Relaxed surfaces of ZrN4Y4F2 (P-3m1)

Miller indices refer to the conventional cell with roughly a = 3.4 Å, c = 14.8 Å. A slab's termination, or an adsorbate's site, needn't be the most stable one. Unless it was free, the lattice is the bulk crystal's, which may come from another functional.

A (0001) slab (2 F, 4 N, 4 Y and 1 Zr atoms), relaxed in r2SCAN+rVV10:
11
Lattice="3.4259 0 0 -1.7129 2.9669 0 0 0 28.5187" pbc="T T F"
F 0 1.978 7.611
Y 1.713 0.989 8.846
N 0 0 10.062
Y 0 1.978 11.599
N 1.713 0.989 13.01
Zr 0 0 14.259
N 0 1.978 15.508
Y 1.713 0.989 16.92
N 0 0 18.456
Y 0 1.978 19.673
F 1.713 0.989 20.907

A (01-12) slab (8 F, 16 N, 16 Y and 4 Zr atoms), relaxed in r2SCAN+rVV10:
44
Lattice="3.4259 0 0 0 15.9835 0 0 0 27.8402" pbc="T T F"
F 1.713 8.657 7.12
Y 0 9.912 7.772
N 1.713 11.176 8.658
Y 0 12.912 9.145
N 1.713 14.478 9.624
F 0 8.981 9.859
Zr 0 15.934 10.169
N 1.713 1.495 10.39
Y 0 3.139 10.667
Y 1.713 10.455 10.817
N 1.713 4.938 10.935
Y 0 6.419 11.21
N 0 11.966 11.409
F 1.713 8.039 11.65
Y 1.713 13.758 11.904
N 0 15.504 12.217
Zr 1.713 1.086 12.665
N 0 2.647 12.91
F 1.713 10.097 13.138
Y 1.713 4.374 13.31
N 0 6.23 13.526
Y 0 11.567 13.798
Y 1.713 7.72 14.043
N 1.713 13.058 14.314
Y 0 14.914 14.53
F 0 9.19 14.702
N 1.713 0.657 14.93
Zr 0 2.218 15.175
N 1.713 3.784 15.624
Y 0 5.53 15.936
F 0 11.249 16.191
N 1.713 7.322 16.431
Y 1.713 12.869 16.63
N 0 14.35 16.906
Y 0 8.832 17.024
Y 1.713 0.166 17.173
N 0 1.81 17.45
Zr 1.713 3.353 17.671
F 1.713 10.306 17.981
N 0 4.81 18.216
Y 1.713 6.376 18.695
N 0 8.112 19.183
Y 1.713 9.375 20.068
F 0 10.631 20.72

A (01-11) slab (8 F, 16 N, 16 Y and 4 Zr atoms), relaxed in r2SCAN+rVV10:
44
Lattice="3.4259 0 0 -1.7129 15.1349 0 0 0 31.1346" pbc="T T F"
F 1.713 9.405 6.945
Y 0 10.346 8
N 1.713 11.476 9.034
F 0 9.156 9.938
Y 0 13.07 9.896
N 1.713 14.476 10.701
Y 1.713 10.383 11.032
Zr 1.713 0.622 11.554
N 0 11.654 11.94
N 0 2.082 12.105
Y 1.713 3.62 12.717
Y 1.713 13.251 12.789
F 1.713 9.143 13.012
N 0 5.312 13.361
N 0 14.885 13.462
Y 1.713 6.717 13.928
Y 0 10.625 14.137
Zr 0 1.179 14.227
F 0 8.155 14.698
N 1.713 2.651 14.8
N 1.713 11.984 14.956
Y 0 4.271 15.561
Y 0 13.772 15.574
N 1.713 6.059 16.179
N 0 0.257 16.335
F 0 9.888 16.437
Zr 1.713 1.729 16.908
Y 0 7.418 16.997
Y 1.713 11.326 17.206
N 0 3.158 17.673
N 0 12.731 17.774
F 1.713 8.9 18.123
Y 1.713 4.792 18.345
Y 1.713 14.423 18.418
N 1.713 0.826 19.029
N 0 6.389 19.194
Zr 0 2.286 19.581
Y 1.713 7.66 20.102
N 1.713 3.567 20.433
Y 0 4.973 21.238
F 0 8.887 21.197
N 1.713 6.567 22.1
Y 0 7.697 23.134
F 1.713 8.638 24.189

A (01-11) slab (12 F, 24 N, 24 Y and 6 Zr atoms), relaxed in r2SCAN+rVV10:
66
Lattice="3.4259 0 0 -1.7129 15.1349 0 0 0 36.9533" pbc="T T F"
F 1.713 9.472 6.892
Y 0 10.4 7.955
N 1.713 11.523 9
F 0 9.191 9.88
Y 0 13.096 9.888
N 1.713 14.498 10.712
Y 1.713 10.404 10.989
Zr 1.713 0.613 11.594
N 0 11.68 11.899
N 0 2.05 12.169
Y 1.713 3.571 12.749
Y 1.713 13.254 12.788
F 1.713 9.178 12.99
N 0 5.239 13.362
N 0 14.88 13.509
Y 1.713 6.646 13.873
Y 0 10.652 14.062
Zr 0 1.16 14.299
F 0 8.088 14.626
N 1.713 2.617 14.885
N 1.713 12.035 14.909
Y 0 4.205 15.584
Y 0 13.785 15.622
N 1.713 5.953 16.123
F 0 9.923 16.307
N 0 0.278 16.381
Y 0 7.329 16.862
Zr 1.713 1.738 17.075
Y 1.713 11.275 17.09
F 1.713 8.671 17.653
N 0 3.204 17.76
N 0 12.659 17.883
Y 1.713 4.793 18.444
Y 1.713 14.413 18.509
N 0 6.547 19.07
N 1.713 0.867 19.194
F 1.713 10.535 19.3
Zr 0 2.333 19.878
Y 1.713 7.931 19.863
Y 0 11.877 20.091
N 1.713 3.793 20.572
F 0 9.283 20.647
N 1.713 13.253 20.83
Y 0 5.421 21.331
Y 0 15.001 21.369
N 1.713 7.171 22.044
N 0 1.454 22.068
F 0 11.118 22.327
Zr 1.713 2.911 22.654
Y 0 8.554 22.891
Y 1.713 12.561 23.08
N 0 4.327 23.444
N 0 13.968 23.591
F 1.713 10.028 23.964
Y 0 0.5 24.204
Y 1.713 5.952 24.165
N 1.713 2.021 24.784
N 0 7.526 25.054
Zr 0 3.458 25.359
Y 1.713 8.802 25.964
N 1.713 4.708 26.241
Y 0 6.11 27.065
F 0 10.015 27.073
N 1.713 7.683 27.953
Y 0 8.807 28.999
F 1.713 9.734 30.061

A (01-14) slab (10 F, 20 N, 20 Y and 5 Zr atoms), relaxed in r2SCAN+rVV10 with the first 11 atoms held:
55
Lattice="3.4259 0 0 0 19.0027 0 0 0 25.1741" pbc="T T F"
N 0 6.982 12.284
Y 1.713 8.547 12.299
F 0 10.103 12.321
Y 1.713 5.158 12.477
N 0 0.259 12.595
Zr 1.713 1.853 12.587
N 0 3.447 12.579
Y 1.713 17.55 12.697
F 0 12.606 12.853
Y 1.713 14.161 12.875
N 0 15.726 12.89
Y 1.713 4.686 7.639
F 0 6.264 7.585
N 0 3.188 7.748
Y 1.713 1.432 7.917
F 0 9.21 7.933
Y 1.713 10.649 7.966
Y 1.713 14.017 8.115
N 0 15.678 8.086
N 0 18.789 8.056
N 0 12.173 8.242
Zr 1.713 17.239 8.231
N 1.713 5.105 9.885
Y 0 6.687 9.911
F 1.713 8.206 9.958
N 1.713 1.604 10.235
Y 0 3.315 10.196
F 1.713 10.737 10.28
N 1.713 17.432 10.324
Zr 0 0.036 10.365
Y 0 12.288 10.51
N 1.713 13.876 10.537
Y 0 15.695 10.481
N 1.713 8.832 14.637
Y 0 7.014 14.693
Y 0 10.421 14.664
Zr 0 3.67 14.809
N 1.713 2.102 14.939
N 1.713 5.276 14.85
F 1.713 11.971 14.894
Y 0 0.391 14.978
F 1.713 14.502 15.216
Y 0 16.022 15.263
N 1.713 17.604 15.289
Zr 1.713 5.469 16.944
N 0 10.536 16.932
N 0 3.919 17.118
N 0 7.031 17.088
Y 1.713 8.692 17.06
Y 1.713 12.059 17.208
F 0 13.498 17.241
Y 1.713 2.274 17.257
N 0 0.518 17.426
Y 1.713 18.022 17.535
F 0 16.444 17.589

A (01-13) slab (10 F, 20 N, 20 Y and 5 Zr atoms), relaxed in r2SCAN+rVV10 with the first 19 atoms held:
55
Lattice="3.4259 0 0 -1.7129 17.3057 0 0 0 27.1603" pbc="T T F"
Y 0 3.29 11.369
N 1.713 5.124 11.423
Y 0 6.673 11.647
F 1.713 8.211 11.877
F 1.713 10.62 12.739
Y 0 12.159 12.969
N 1.713 13.708 13.193
Y 0 15.541 13.247
N 1.713 17.251 13.375
Zr 1.713 1.526 13.58
N 0 3.107 13.785
Y 1.713 4.816 13.913
N 0 6.65 13.967
Y 1.713 8.199 14.191
F 0 9.737 14.422
F 0 12.146 15.283
Y 1.713 13.685 15.514
N 0 15.234 15.738
Y 1.713 17.067 15.791
F 1.713 7.836 7.36
Y 0 9.285 7.664
N 1.713 10.754 8.112
Y 0 12.631 8.233
N 1.713 14.293 8.418
N 0 0.091 8.802
Zr 0 15.825 8.769
Y 1.713 1.746 8.883
N 0 3.537 8.964
Y 1.713 5.047 9.061
F 0 6.589 9.27
F 0 9.076 9.962
Y 1.713 10.608 10.388
N 0 12.179 10.606
Y 1.713 13.99 10.792
N 0 15.741 10.869
Zr 0 0.022 11.124
N 1.713 1.593 11.202
N 1.713 1.459 15.958
Zr 0 3.029 16.036
N 1.713 4.617 16.291
Y 0 6.368 16.368
N 1.713 8.178 16.554
Y 0 9.749 16.772
F 1.713 11.282 17.199
F 1.713 13.768 17.891
Y 0 15.31 18.099
N 1.713 16.82 18.196
Y 1.713 1.306 18.277
N 0 2.961 18.358
Zr 1.713 4.532 18.392
N 0 6.065 18.742
Y 1.713 7.726 18.927
N 0 9.603 19.048
Y 1.713 11.073 19.497
F 0 12.522 19.8
